Relaxed structures from a DFT study of these cases:
- an In dangling bond (backed by two As and one O) with added H near the interface of HfO2 on In-terminated InAs(001)
- an In dangling bond (backed by two As and one O) near the interface of HfO2 on In-terminated InAs(001)

They can include metastable forms and reference structures, such as a clean host or a free molecule. Learned potentials proposed many of the starting structures, and made any amorphous part.

A periodic cell (As40H3Hf42In48O95, charge -1), relaxed in r2SCAN:
228
Lattice="12.2171 0 0 0 12.2171 0 -0.5656 0.4822 28.2393" pbc="T T T"
O 0.902 0.733 0.042
In 5.903 3.244 0.229
In 12.073 2.755 0.264
In 8.626 6.891 0.409
In 9.299 11.912 0.448
In 2.866 0.096 0.764
In 2.769 6.539 0.767
As 10.681 7.963 1.604
As 1.23 4.635 1.718
As 7.377 4.906 1.695
As 10.385 1.62 1.847
As 7.361 10.809 1.787
As 4.543 8.043 1.859
As 4.574 1.66 1.951
As 1.313 10.674 2.052
In 11.916 6.226 3.216
In 9.043 9.304 3.239
In 2.911 3.244 3.269
In 8.872 3.317 3.256
In 12.011 0.133 3.381
In 5.914 6.348 3.365
In 5.953 0.075 3.488
In 2.954 9.31 3.542
As 1.382 1.698 4.816
As 10.461 4.723 4.825
As 4.359 4.8 4.848
As 1.3 7.688 4.808
As 7.538 7.811 4.822
As 7.452 1.755 4.855
As 10.448 10.853 4.885
As 4.512 10.766 5.072
In 12.057 3.217 6.337
In 12.058 9.299 6.327
In 2.887 0.158 6.375
In 8.99 0.258 6.389
In 5.89 3.257 6.376
In 2.797 6.25 6.42
In 8.983 6.283 6.404
In 6.151 9.193 6.619
As 10.569 1.701 7.911
As 4.318 1.767 7.911
As 7.412 4.773 7.906
As 4.334 7.774 7.923
As 10.593 7.758 7.877
As 1.353 10.829 7.879
As 1.277 4.751 7.963
H 7.457 8.022 8.018
As 7.467 11.04 7.961
In 8.678 9.008 9.188
In 5.84 0.253 9.42
In 8.992 3.249 9.351
In 11.959 12.234 9.429
In 2.799 3.242 9.485
In -0.185 6.322 9.525
In 5.896 6.315 9.454
In 2.858 9.312 9.452
As 10.502 10.533 10.844
As 1.237 1.635 10.903
As 7.466 1.736 10.854
As 4.298 4.827 11.006
As 10.408 4.809 10.976
As 4.429 10.82 10.96
As 7.371 7.731 11.136
As 1.342 7.851 11.077
In 8.977 12.198 12.124
In 5.982 3.327 12.334
In 11.908 3.18 12.384
In 2.815 12.347 12.369
In 2.79 6.321 12.65
In 5.933 9.349 12.631
In 8.932 6.271 12.657
In -0.089 9.41 12.7
As 10.205 1.649 13.713
As 4.482 1.675 13.666
As 7.711 10.825 13.934
As 1.224 4.583 14.022
As 7.337 4.684 14.164
As 10.586 7.677 14.19
As 4.272 7.952 14.199
As 1.495 11.054 14.228
In 5.985 12.366 15.118
In 3.077 3.164 15.233
In 11.821 0.429 15.3
In 8.526 2.705 15.489
In 11.514 5.551 15.517
In 5.591 6.101 15.497
In 9.373 9.47 15.68
In 3.216 9.731 15.943
O 11.05 10.806 16.046
O 10.076 4.126 16.125
O 3.907 4.909 16.068
O 5.144 10.817 16.227
O 6.679 1.694 16.452
O 2.728 1.71 16.619
O -0.149 2 16.785
H 8.227 9.327 16.965
O 9.417 1.696 17.192
O 1.56 9.262 17.314
O 10.903 8.353 17.597
O 11.78 5.371 17.695
O 5.608 6.343 17.657
O 8.425 6.538 17.662
Hf -0.282 10.114 17.731
Hf 10.704 3.223 17.825
O 4.121 9.061 17.815
Hf 1.448 1.693 18.025
Hf 3.858 5.3 18.071
Hf 5.672 10.37 18.177
Hf 5.834 1.823 18.276
O 4.691 3.37 18.306
O 0.784 11.946 18.291
Hf 10.232 6.723 18.505
O 7.524 11.402 18.531
O 4.898 12.294 18.495
O 2.27 3.926 18.552
O 10.115 10.903 18.624
O 2.285 6.548 18.697
Hf 9.073 0.5 18.806
Hf 7.069 6.81 19.001
O 6.898 8.888 19.007
Hf 2.568 8.684 19.081
O 0.103 3.089 19.205
O 9.742 4.593 19.154
O 7.547 2.034 19.275
Hf 0.756 5.163 19.441
O 2.592 1.297 19.681
O 10.023 2.124 19.651
O 0.456 9.621 19.677
Hf 8.632 9.963 19.721
O 2.894 10.598 19.755
O 9.017 7.786 19.864
O 11.75 6.866 19.982
O 4.353 5.125 20.05
O 7.226 5.077 20.08
Hf 3.461 3.23 20.234
O 4.333 7.919 20.183
O 5.329 10.465 20.244
Hf 8.462 3.508 20.325
O 5.038 1.907 20.427
Hf 1.213 11.505 20.398
Hf 4.229 12.136 20.46
O 11.721 12.529 20.575
O 8.987 11.854 20.752
O 2.131 4.921 20.989
Hf 11.531 2.383 21.106
O 1.835 7.869 21.115
O 10.217 9.543 21.24
Hf -0.063 8.424 21.27
O -0.299 4.544 21.388
Hf 3.456 6.52 21.412
O 6.874 7.311 21.472
Hf 5.609 8.913 21.493
O 7.667 9.772 21.694
O 1.228 2.53 21.819
O 2.639 12.177 21.828
O 5.802 12.359 21.895
O 9.718 3.243 21.993
O 6.966 3.296 22.032
O 8.875 5.861 22.04
Hf 8.871 7.965 22.013
Hf 10.565 11.519 22.085
O 0.395 10.459 22.168
O 3.723 2.937 22.277
Hf 6.899 5.313 22.335
O 4.994 5.624 22.509
Hf 5.499 1.975 22.592
O 11.184 1.175 22.711
O 10.852 7.453 22.65
Hf 10.557 5.106 22.809
O 4.222 8.071 22.774
Hf 1.412 4.478 22.883
Hf 7.153 11.421 23.147
Hf 2.313 1.464 23.222
O 5.583 10.119 23.228
O 2.727 5.892 23.315
O 9.033 12.27 23.416
O 0.083 5.65 23.831
Hf 9.836 1.956 23.985
O 8.6 8.07 23.973
O 10.837 10.631 24.045
O 4.083 1.065 24.082
O 6.694 1.073 24.078
O 11.099 3.523 24.126
O 1.01 0.429 24.342
O 1.876 3.171 24.315
O 6.851 5.362 24.345
Hf 4.529 6.155 24.426
Hf 0.722 10.597 24.372
Hf 4.265 9.268 24.555
O 9.827 5.749 24.675
O 0.383 8.591 24.692
O 2.743 10.591 24.709
Hf 10.59 7.837 24.806
O 8.382 3.042 24.874
O 7.756 10.547 24.952
O 5.76 7.828 25.062
O 3.191 7.662 25.254
O 4.134 4.545 25.408
O 10.64 0.961 25.529
Hf 11.582 4.818 25.718
Hf 7.474 8.599 25.72
Hf 9.61 11.216 25.656
Hf 7.003 1.837 25.938
Hf 8.257 4.884 25.89
O 9.707 9.145 26.04
O 5.052 10.447 26.05
Hf 3.913 12.263 25.994
Hf 1.354 7.377 26.1
O 1.373 5.345 26.183
Hf 0.348 1.006 26.296
Hf 2.541 3.673 26.287
O 11.528 6.829 26.253
O 0.221 11.113 26.32
O 2.428 1.455 26.468
O 8.219 0.503 26.634
O 0.263 3.129 26.57
O 8.101 6.773 26.604
O 5.28 1.274 26.682
O 6.909 3.649 26.962
O 10.023 4.353 26.956
H 2.897 6.719 27.41
O 1.024 8.462 27.737
O 6.938 8.919 27.656
O 10.087 11.193 27.667
O 3.499 11.502 27.847
O 3.388 4.055 27.979
In -0.404 10.02 28.182
In 5.187 10.12 28.219

A periodic cell (As40H3Hf42In48O95, charge -1), relaxed in r2SCAN:
228
Lattice="12.2171 0 0 0 12.2171 0 -0.5656 0.4822 28.2393" pbc="T T T"
O 0.902 0.741 0.046
In 5.903 3.269 0.233
In 12.066 2.761 0.263
In 8.624 6.886 0.413
In 9.308 11.918 0.447
In 2.874 0.105 0.76
In 2.778 6.526 0.762
As 10.675 7.977 1.593
As 1.229 4.635 1.716
As 7.388 4.901 1.719
As 7.369 10.808 1.776
As 10.379 1.633 1.852
As 4.58 1.679 1.943
As 4.543 8.037 1.867
As 1.31 10.689 2.042
In 11.927 6.253 3.195
In 9.038 9.305 3.243
In 2.906 3.244 3.273
In 8.847 3.283 3.308
In 12.009 0.148 3.377
In 5.917 6.346 3.378
In 6.025 0.139 3.458
In 2.905 9.273 3.523
As 1.358 1.727 4.827
As 10.448 4.775 4.796
As 1.284 7.672 4.842
As 4.37 4.784 4.852
As 7.503 7.846 4.857
As 10.466 10.839 4.859
As 7.525 1.68 4.954
As 4.446 10.866 4.95
In 12.044 3.3 6.324
In 2.882 0.208 6.389
In 5.909 3.226 6.36
In 2.831 6.249 6.425
In 8.968 6.284 6.392
In 5.965 9.328 6.443
In 12.032 9.311 6.364
In 9.09 12.318 6.56
As 1.465 10.761 7.845
As 4.346 1.763 7.931
As 10.539 1.846 7.89
As 7.379 4.804 7.9
As 4.401 7.777 7.911
As 10.511 7.783 7.913
As 1.301 4.771 7.973
As 7.44 10.838 8.013
H 10.516 11.026 8.011
In 11.729 11.998 9.094
In 5.841 0.175 9.412
In 8.981 3.328 9.358
In 2.748 3.178 9.514
In 5.865 6.279 9.489
In 12.006 6.323 9.511
In 2.924 9.293 9.477
In 9.043 9.305 9.496
As 1.114 1.504 10.756
As 7.466 1.727 10.802
As 4.274 4.797 11.005
As 10.423 4.816 11.002
As 7.418 7.777 11.034
As 4.42 10.827 11.007
As 1.339 7.85 11.068
As 10.645 10.655 11.111
In 8.951 12.279 12.204
In 11.963 3.133 12.313
In 5.981 3.297 12.315
In 2.748 12.391 12.319
In 2.783 6.315 12.645
In 8.915 6.289 12.624
In 5.958 9.332 12.605
In -0.001 9.337 12.842
As 4.455 1.67 13.647
As 10.226 1.713 13.741
As 7.697 10.825 13.947
As 1.214 4.566 14
As 7.328 4.686 14.136
As 10.56 7.658 14.215
As 4.281 7.952 14.182
As 1.532 11.083 14.258
In 5.96 12.372 15.113
In 3.071 3.169 15.225
In 11.814 0.433 15.306
In 8.514 2.721 15.501
In 11.505 5.525 15.511
In 5.584 6.096 15.487
In 9.368 9.482 15.692
In 3.23 9.734 15.944
O 11.049 10.807 16.047
O 3.9 4.911 16.067
O 10.052 4.137 16.15
O 5.146 10.821 16.235
O 6.67 1.705 16.443
O 2.728 1.72 16.618
O -0.151 2.009 16.79
H 8.223 9.327 16.976
O 9.414 1.694 17.196
O 1.562 9.264 17.313
O 10.902 8.359 17.601
O 11.781 5.369 17.695
O 5.61 6.342 17.65
O 8.425 6.54 17.661
Hf -0.277 10.117 17.732
Hf 10.7 3.223 17.835
O 4.125 9.06 17.816
Hf 1.449 1.7 18.025
Hf 3.857 5.304 18.069
Hf 5.674 10.374 18.182
Hf 5.833 1.828 18.275
O 4.691 3.375 18.307
O 0.784 11.951 18.291
Hf 10.234 6.724 18.503
O 7.524 11.404 18.535
O 4.9 12.299 18.496
O 2.269 3.928 18.552
O 10.116 10.907 18.626
O 2.285 6.552 18.698
Hf 9.073 0.501 18.809
Hf 7.068 6.811 18.999
O 6.896 8.889 19.013
Hf 2.569 8.687 19.08
O 0.103 3.091 19.211
O 9.744 4.597 19.164
O 7.546 2.04 19.272
Hf 0.756 5.165 19.441
O 2.593 1.303 19.682
O 10.021 2.127 19.655
O 0.456 9.625 19.677
Hf 8.635 9.963 19.723
O 2.893 10.603 19.753
O 9.018 7.787 19.865
O 4.353 5.13 20.049
O 11.751 6.869 19.98
O 7.225 5.081 20.08
Hf 3.463 3.235 20.233
O 4.333 7.923 20.183
O 5.328 10.47 20.246
Hf 8.46 3.511 20.329
O 5.04 1.911 20.427
Hf 1.213 11.509 20.398
Hf 4.228 12.141 20.461
O 11.72 12.532 20.577
O 8.986 11.856 20.757
O 2.132 4.922 20.99
Hf 11.53 2.386 21.11
O 1.834 7.872 21.115
O 10.217 9.545 21.241
Hf -0.064 8.426 21.27
O -0.299 4.548 21.391
Hf 3.455 6.523 21.411
O 6.873 7.313 21.475
Hf 5.61 8.915 21.493
O 7.668 9.774 21.694
O 1.226 2.533 21.823
O 2.638 12.181 21.828
O 5.802 12.363 21.895
O 9.718 3.245 21.996
O 6.966 3.3 22.034
O 8.874 5.862 22.041
Hf 8.871 7.966 22.014
Hf 10.566 11.521 22.088
O 0.395 10.463 22.169
O 3.723 2.939 22.277
Hf 6.898 5.317 22.336
O 4.992 5.624 22.509
Hf 5.5 1.978 22.593
O 11.183 1.177 22.714
O 10.852 7.456 22.651
Hf 10.557 5.109 22.811
O 4.223 8.073 22.774
Hf 1.412 4.481 22.884
Hf 7.153 11.424 23.147
Hf 2.314 1.468 23.223
O 5.583 10.123 23.227
O 2.725 5.897 23.315
O 9.034 12.27 23.423
O 0.082 5.653 23.833
Hf 9.836 1.959 23.989
O 8.599 8.072 23.974
O 10.839 10.633 24.048
O 4.083 1.068 24.084
O 6.695 1.077 24.079
O 11.098 3.526 24.128
O 1.013 0.435 24.346
O 1.878 3.175 24.317
O 6.851 5.365 24.346
Hf 4.527 6.158 24.425
Hf 0.724 10.602 24.373
Hf 4.266 9.271 24.554
O 9.827 5.754 24.677
O 0.383 8.596 24.694
O 2.745 10.595 24.707
Hf 10.59 7.842 24.806
O 8.382 3.045 24.876
O 7.752 10.55 24.954
O 5.76 7.83 25.062
O 3.191 7.666 25.253
O 4.134 4.547 25.406
O 10.642 0.965 25.531
Hf 11.582 4.823 25.719
Hf 7.473 8.601 25.723
Hf 9.606 11.22 25.653
Hf 7.001 1.841 25.94
Hf 8.256 4.887 25.89
O 9.703 9.149 26.041
Hf 3.912 12.263 25.993
Hf 1.353 7.383 26.101
O 5.05 10.447 26.051
O 1.373 5.351 26.184
Hf 0.348 1.01 26.3
Hf 2.54 3.678 26.289
O 11.528 6.835 26.253
O 0.231 11.117 26.322
O 2.43 1.459 26.477
O 8.22 0.509 26.634
O 0.264 3.134 26.57
O 8.097 6.774 26.607
O 5.28 1.269 26.681
O 6.906 3.655 26.964
O 10.023 4.356 26.957
H 2.905 6.728 27.402
O 1.026 8.462 27.741
O 6.93 8.914 27.661
O 10.092 11.201 27.66
O 3.499 11.501 27.847
O 3.387 4.078 27.978
In -0.401 10.025 28.179
In 5.182 10.12 28.22

A periodic cell (As40H3Hf42In48O95, charge +1), relaxed in r2SCAN:
228
Lattice="12.2171 0 0 0 12.2171 0 -0.5656 0.4822 28.2393" pbc="T T T"
O 0.848 0.744 0.034
In 12.017 2.764 0.226
In 5.889 3.259 0.184
In 8.62 6.895 0.397
In 9.289 11.908 0.438
In 2.858 0.136 0.686
In 2.758 6.525 0.752
As 10.667 7.97 1.604
As 1.199 4.634 1.699
As 7.361 4.912 1.676
As 10.359 1.626 1.843
As 7.356 10.786 1.775
As 4.558 1.684 1.913
As 4.525 8.038 1.859
As 1.307 10.707 1.994
In 2.887 3.249 3.228
In 8.849 3.329 3.226
In 11.904 6.23 3.193
In 9.024 9.295 3.23
In 12.006 0.14 3.332
In 5.892 6.333 3.34
In 5.967 0.107 3.406
In 2.874 9.286 3.476
As 1.35 1.714 4.791
As 7.43 1.768 4.835
As 10.44 4.735 4.813
As 4.335 4.794 4.828
As 1.261 7.688 4.829
As 7.499 7.807 4.835
As 10.451 10.848 4.853
As 4.404 10.857 4.947
In 9.014 0.278 6.302
In 12.031 3.221 6.315
In 5.855 3.255 6.347
In 12.028 9.317 6.328
In 2.828 0.196 6.369
In 8.929 6.235 6.373
In 2.799 6.25 6.399
In 5.896 9.232 6.359
As 7.247 11.082 7.724
As 10.544 1.69 7.895
As 4.291 1.776 7.899
As 1.271 4.749 7.939
As 7.393 4.746 7.904
As 10.524 7.742 7.873
As 4.367 7.762 7.917
As 1.37 10.795 7.873
H 8.188 10.359 8.693
In 5.764 0.259 9.44
In 8.997 3.245 9.357
In -0.169 12.299 9.367
In 2.795 3.262 9.481
In 5.871 6.247 9.453
In -0.184 6.285 9.508
In 2.874 9.291 9.467
In 9.328 8.895 9.857
As 7.453 1.715 10.817
As 1.264 1.655 10.919
As 4.295 4.824 11.023
As 10.409 4.795 10.978
As 4.421 10.803 10.975
As 7.366 7.711 11.105
As 1.329 7.835 11.07
As 10.701 10.744 11.06
In 8.892 12.238 12.223
In 5.98 3.298 12.333
In 11.918 3.182 12.401
In 2.825 12.347 12.392
In 8.911 6.213 12.678
In 2.785 6.324 12.67
In 5.961 9.381 12.653
In 0.024 9.348 12.849
As 4.498 1.661 13.683
As 10.206 1.676 13.73
As 1.245 4.569 14.029
As 7.751 10.764 13.997
As 7.316 4.663 14.167
As 10.583 7.635 14.187
As 4.285 7.96 14.182
As 1.524 11.086 14.28
In 6.015 12.347 15.126
In 11.791 0.434 15.334
In 3.103 3.162 15.255
In 8.525 2.705 15.518
In 11.532 5.522 15.527
In 5.59 6.114 15.505
In 9.475 9.332 15.852
In 3.236 9.731 15.965
O 11.082 10.783 16.044
O 10.07 4.128 16.132
O 3.909 4.923 16.061
O 5.153 10.81 16.225
O 6.695 1.695 16.442
O 2.736 1.7 16.619
O -0.137 2.011 16.78
H 8.131 9.334 16.93
O 9.441 1.682 17.186
O 1.568 9.253 17.314
O 10.865 8.366 17.551
O 11.787 5.372 17.689
O 5.614 6.349 17.65
O 8.428 6.55 17.652
Hf 10.71 3.224 17.835
O 4.132 9.055 17.817
Hf -0.244 10.138 17.75
Hf 1.458 1.699 18.028
Hf 3.863 5.304 18.075
Hf 5.684 10.371 18.184
Hf 5.84 1.826 18.276
O 4.696 3.373 18.29
O 0.784 11.945 18.279
O 2.276 3.925 18.547
Hf 10.232 6.716 18.506
O 7.531 11.402 18.53
O 4.908 12.296 18.489
O 10.116 10.892 18.611
O 2.29 6.548 18.698
Hf 9.081 0.496 18.808
Hf 7.074 6.813 19.003
O 6.904 8.89 19.016
O 9.748 4.605 19.15
Hf 2.58 8.68 19.092
O 0.111 3.091 19.203
O 7.558 2.039 19.263
Hf 0.765 5.167 19.445
O 10.029 2.133 19.644
O 2.597 1.297 19.681
O 0.461 9.619 19.68
Hf 8.637 9.964 19.731
O 2.894 10.604 19.747
O 9.024 7.783 19.861
O 4.361 5.124 20.047
O 11.756 6.876 19.966
O 7.231 5.079 20.074
Hf 3.469 3.23 20.232
O 4.336 7.918 20.182
O 5.329 10.466 20.242
Hf 8.465 3.51 20.324
O 5.049 1.911 20.414
Hf 1.222 11.505 20.417
Hf 4.234 12.139 20.455
O 11.727 12.53 20.564
O 8.996 11.856 20.747
O 2.139 4.918 20.989
Hf 11.538 2.381 21.105
O 1.839 7.866 21.116
O 10.222 9.542 21.239
Hf -0.06 8.421 21.275
O -0.294 4.549 21.381
Hf 3.462 6.518 21.417
O 6.877 7.309 21.467
Hf 5.614 8.913 21.493
O 7.672 9.773 21.695
O 1.232 2.532 21.819
O 2.647 12.174 21.83
O 5.803 12.363 21.892
O 9.724 3.24 21.99
O 6.975 3.296 22.026
O 8.878 5.858 22.037
Hf 8.874 7.962 22.013
Hf 10.568 11.519 22.086
O 0.402 10.463 22.168
O 3.73 2.929 22.273
Hf 6.901 5.314 22.331
O 4.996 5.618 22.513
Hf 5.509 1.977 22.589
O 10.854 7.449 22.647
O 11.192 1.171 22.709
Hf 10.562 5.107 22.804
O 4.226 8.069 22.772
Hf 1.416 4.476 22.884
Hf 7.152 11.421 23.146
Hf 2.32 1.465 23.219
O 5.584 10.12 23.223
O 2.731 5.889 23.319
O 9.033 12.272 23.409
O 0.087 5.652 23.827
Hf 9.832 1.962 23.969
O 8.602 8.069 23.973
O 10.838 10.633 24.041
O 4.083 1.068 24.092
O 6.695 1.074 24.078
O 11.104 3.523 24.119
O 1.888 3.169 24.319
O 6.857 5.363 24.344
O 1.022 0.436 24.35
Hf 4.531 6.153 24.431
Hf 0.725 10.602 24.37
Hf 4.264 9.268 24.547
O 9.83 5.748 24.674
O 0.384 8.595 24.687
O 2.743 10.59 24.712
Hf 10.591 7.84 24.804
O 8.385 3.043 24.875
O 7.757 10.548 24.95
O 5.761 7.829 25.059
O 3.195 7.662 25.254
O 4.141 4.547 25.428
O 10.628 0.966 25.521
Hf 9.607 11.219 25.647
Hf 11.589 4.824 25.708
Hf 7.474 8.601 25.712
Hf 7.001 1.84 25.935
Hf 8.257 4.889 25.876
O 9.711 9.149 26.041
O 5.057 10.454 26.039
Hf 3.92 12.264 25.987
Hf 1.354 7.384 26.091
O 1.378 5.354 26.175
O 11.53 6.832 26.249
Hf 0.328 1.015 26.285
Hf 2.534 3.679 26.29
O 0.211 11.12 26.314
O 2.423 1.444 26.519
O 8.211 0.503 26.635
O 0.272 3.138 26.561
O 8.104 6.776 26.602
O 5.275 1.287 26.686
O 6.91 3.657 26.958
O 10.034 4.347 26.96
H 2.904 6.727 27.404
O 1.017 8.462 27.736
O 6.926 8.918 27.655
O 10.076 11.19 27.665
O 3.509 11.491 27.846
O 3.361 4.08 27.993
In -0.413 10.019 28.151
In 5.173 10.11 28.199

A periodic cell (As40H3Hf42In48O95, charge +1), relaxed in r2SCAN:
228
Lattice="12.2171 0 0 0 12.2171 0 -0.5656 0.4822 28.2393" pbc="T T T"
O 0.839 0.746 0.045
In 12.011 2.77 0.218
In 5.891 3.24 0.181
In 8.606 6.848 0.383
In 9.291 11.892 0.438
In 2.866 0.137 0.67
In 2.765 6.515 0.751
As 10.678 7.905 1.551
As 1.215 4.616 1.698
As 7.351 4.888 1.701
As 10.339 1.636 1.833
As 7.356 10.774 1.773
As 4.575 1.665 1.92
As 4.529 8.031 1.86
As 1.317 10.705 1.999
In 8.989 9.181 3.145
In 2.908 3.241 3.231
In 11.919 6.21 3.186
In 12.061 0.229 3.279
In 8.864 3.331 3.264
In 5.951 0.067 3.425
In 5.893 6.339 3.359
In 2.89 9.281 3.487
As 10.661 10.624 4.648
As 1.37 1.731 4.819
As 4.34 4.789 4.835
As 10.441 4.754 4.826
As 1.306 7.642 4.818
As 7.399 1.756 4.857
As 7.489 7.819 4.856
As 4.4 10.847 4.978
H 9.636 11.271 5.585
In 12.046 3.263 6.316
In 2.834 0.193 6.402
In 5.836 3.272 6.379
In 2.828 6.239 6.428
In 8.944 6.265 6.395
In -0.124 9.191 6.39
In 5.952 9.313 6.42
In 8.665 0.521 6.756
As 4.329 1.737 7.93
As 7.391 4.769 7.915
As 4.39 7.784 7.913
As 10.481 7.774 7.922
As 1.355 10.797 7.886
As 10.595 1.745 7.955
As 1.273 4.765 7.968
As 7.436 10.818 8.033
In 8.995 3.299 9.408
In -0.183 12.271 9.433
In 5.814 0.172 9.454
In 2.814 3.253 9.487
In 5.876 6.286 9.486
In 12.003 6.327 9.526
In 2.882 9.295 9.47
In 9.023 9.26 9.542
As 7.445 1.723 10.818
As 1.266 1.666 10.924
As 4.294 4.833 11.024
As 10.419 4.824 11.009
As 10.641 10.708 11.027
As 4.402 10.802 11.004
As 1.333 7.844 11.07
As 7.404 7.78 11.052
In 8.916 12.261 12.214
In 5.982 3.315 12.336
In 11.921 3.19 12.413
In 2.816 12.36 12.408
In 8.905 6.289 12.646
In 5.965 9.356 12.638
In 2.785 6.332 12.672
In -0.012 9.357 12.812
As 4.501 1.672 13.684
As 10.206 1.69 13.741
As 1.244 4.581 14.037
As 7.743 10.781 13.976
As 7.332 4.694 14.149
As 10.576 7.654 14.193
As 4.287 7.962 14.188
As 1.504 11.076 14.268
In 6.013 12.352 15.124
In 11.794 0.436 15.331
In 3.099 3.164 15.255
In 8.517 2.724 15.516
In 11.522 5.535 15.526
In 5.591 6.11 15.502
In 9.443 9.379 15.811
In 3.231 9.734 15.959
O 11.068 10.795 16.05
O 10.067 4.136 16.137
O 3.91 4.921 16.065
O 5.149 10.815 16.225
O 6.691 1.705 16.442
O 2.735 1.702 16.621
O -0.14 2.012 16.784
H 8.143 9.326 16.942
O 9.432 1.69 17.189
O 1.565 9.256 17.314
O 10.868 8.367 17.56
O 11.786 5.374 17.692
O 5.614 6.347 17.652
O 8.428 6.546 17.655
Hf -0.256 10.13 17.746
Hf 10.708 3.225 17.835
O 4.129 9.058 17.816
Hf 1.455 1.697 18.029
Hf 3.863 5.305 18.075
Hf 5.681 10.371 18.18
Hf 5.838 1.827 18.275
O 4.694 3.373 18.297
O 0.783 11.946 18.284
Hf 10.232 6.72 18.504
O 7.53 11.402 18.529
O 4.906 12.296 18.49
O 2.275 3.925 18.55
O 10.115 10.896 18.618
O 2.288 6.547 18.701
Hf 9.079 0.498 18.806
Hf 7.073 6.811 19.002
O 6.901 8.888 19.017
Hf 2.577 8.681 19.088
O 0.109 3.09 19.206
O 9.747 4.602 19.154
O 7.555 2.037 19.266
Hf 0.763 5.165 19.444
O 10.027 2.129 19.647
O 2.593 1.296 19.684
O 0.459 9.62 19.68
Hf 8.635 9.964 19.728
O 2.893 10.602 19.749
O 9.022 7.783 19.863
O 11.754 6.874 19.971
O 4.36 5.125 20.051
O 7.229 5.077 20.077
Hf 3.469 3.23 20.231
O 4.334 7.916 20.181
O 5.33 10.466 20.241
Hf 8.466 3.507 20.324
O 5.047 1.909 20.418
Hf 1.22 11.506 20.41
Hf 4.233 12.138 20.455
O 11.722 12.527 20.567
O 8.989 11.855 20.752
O 2.137 4.916 20.992
Hf 11.536 2.379 21.106
O 1.837 7.865 21.118
O 10.22 9.541 21.242
Hf -0.061 8.419 21.272
O -0.294 4.546 21.385
Hf 3.458 6.518 21.416
O 6.875 7.308 21.467
Hf 5.611 8.911 21.488
O 7.67 9.77 21.695
O 1.229 2.53 21.825
O 2.645 12.172 21.831
O 5.802 12.36 21.893
O 9.724 3.236 21.993
O 6.973 3.292 22.027
O 8.876 5.856 22.04
Hf 8.873 7.96 22.012
Hf 10.567 11.516 22.084
O 0.401 10.463 22.171
O 3.727 2.926 22.276
Hf 6.897 5.312 22.323
O 4.994 5.619 22.515
Hf 5.507 1.976 22.588
O 10.853 7.448 22.65
O 11.195 1.167 22.712
Hf 10.562 5.105 22.803
O 4.221 8.071 22.77
Hf 1.416 4.472 22.886
Hf 7.153 11.417 23.138
Hf 2.319 1.461 23.218
O 5.584 10.118 23.222
O 2.73 5.885 23.322
O 9.034 12.267 23.417
O 0.087 5.65 23.829
Hf 9.837 1.957 23.97
O 8.6 8.064 23.974
O 10.84 10.629 24.045
O 4.079 1.065 24.099
O 6.691 1.068 24.078
O 11.105 3.52 24.121
O 1.891 3.166 24.324
O 6.857 5.351 24.341
O 1.024 0.436 24.36
Hf 4.527 6.148 24.432
Hf 0.726 10.6 24.366
Hf 4.264 9.264 24.542
O 9.83 5.743 24.676
O 0.384 8.595 24.692
O 2.745 10.589 24.713
Hf 10.591 7.837 24.803
O 8.385 3.031 24.876
O 7.755 10.543 24.948
O 5.76 7.824 25.055
O 3.194 7.66 25.255
O 4.141 4.546 25.436
O 10.628 0.962 25.526
Hf 9.604 11.212 25.643
Hf 11.591 4.821 25.707
Hf 7.471 8.598 25.709
Hf 7 1.829 25.934
Hf 8.253 4.879 25.864
O 9.707 9.144 26.041
O 5.061 10.448 26.038
Hf 3.92 12.255 25.985
Hf 1.354 7.382 26.092
O 1.379 5.351 26.181
O 11.53 6.83 26.249
Hf 0.325 1.008 26.291
Hf 2.533 3.674 26.293
O 0.217 11.115 26.319
O 2.423 1.432 26.539
O 8.209 0.494 26.641
O 0.275 3.133 26.56
O 8.092 6.763 26.59
O 5.275 1.279 26.691
O 6.91 3.648 26.958
O 10.038 4.341 26.962
H 2.911 6.721 27.404
O 1.022 8.456 27.742
O 6.925 8.898 27.659
O 10.081 11.185 27.666
O 3.512 11.478 27.845
O 3.361 4.062 28.001
In -0.408 10.015 28.149
In 5.173 10.095 28.194
